Relaxed point defects in HfTaB4 (P6/mmm)

Each is one defect in a periodic cell, named by the atoms that it adds and removes. Nearby atoms may have rearranged, and its site needn't be the most stable one. Unless it was free, the lattice is the bulk crystal's, which may come from another functional.

One interstitial H atom (B32HHf8Ta8), relaxed in r2SCAN with the lattice free:
49
Lattice="-6.2352 -5.3897 0.0016 -6.2352 5.3897 -0.0016 0 -16.1672 -6.7978" pbc="T T T"
Hf -6.266 -16.202 -6.792
Hf -3.083 -16.202 -6.792
B -7.793 -15.282 -5.063
B -9.351 -14.385 -5.063
B -6.228 -14.388 -5.064
B -3.12 -14.388 -5.064
B -9.351 -12.59 -5.063
B -6.23 -12.587 -5.062
B -3.119 -12.587 -5.062
B -10.909 -11.692 -5.069
B -7.787 -11.694 -5.066
B -4.674 -11.687 -5.064
B -1.561 -11.694 -5.066
B -7.791 -9.892 -5.065
B -4.674 -9.89 -5.064
B -6.233 -8.995 -5.065
B -6.232 -7.2 -5.064
B -4.674 -15.285 -5.014
Ta -6.235 -10.795 -3.405
Ta -10.909 -8.093 -3.397
Ta -7.79 -8.099 -3.405
Ta -4.674 -8.093 -3.402
Ta -1.559 -8.099 -3.405
Ta -9.348 -5.405 -3.406
Ta -6.231 -5.402 -3.405
Ta -3.118 -5.402 -3.405
B -6.259 -8.982 -1.774
B -10.909 -4.5 -1.799
B -9.325 -3.592 -1.775
B -4.674 -0.943 -1.775
B -6.238 -7.192 -1.744
B -7.791 -6.304 -1.747
B -4.674 -6.297 -1.744
B -7.786 -4.505 -1.747
B -4.674 -4.505 -1.742
B -1.562 -4.505 -1.747
B -6.234 -3.61 -1.745
B -3.114 -3.61 -1.745
B -9.346 -1.803 -1.746
B -6.237 -1.816 -1.744
B -3.112 -1.816 -1.744
B -7.793 -0.914 -1.748
H -4.674 0.881 -0.442
Hf -7.797 -2.714 0
Hf -4.674 -2.705 -0.011
Hf -9.353 -0.01 -0.001
Hf -7.787 2.676 -0.001
Hf -4.674 2.718 -0.003
Hf -6.231 5.379 -0.003
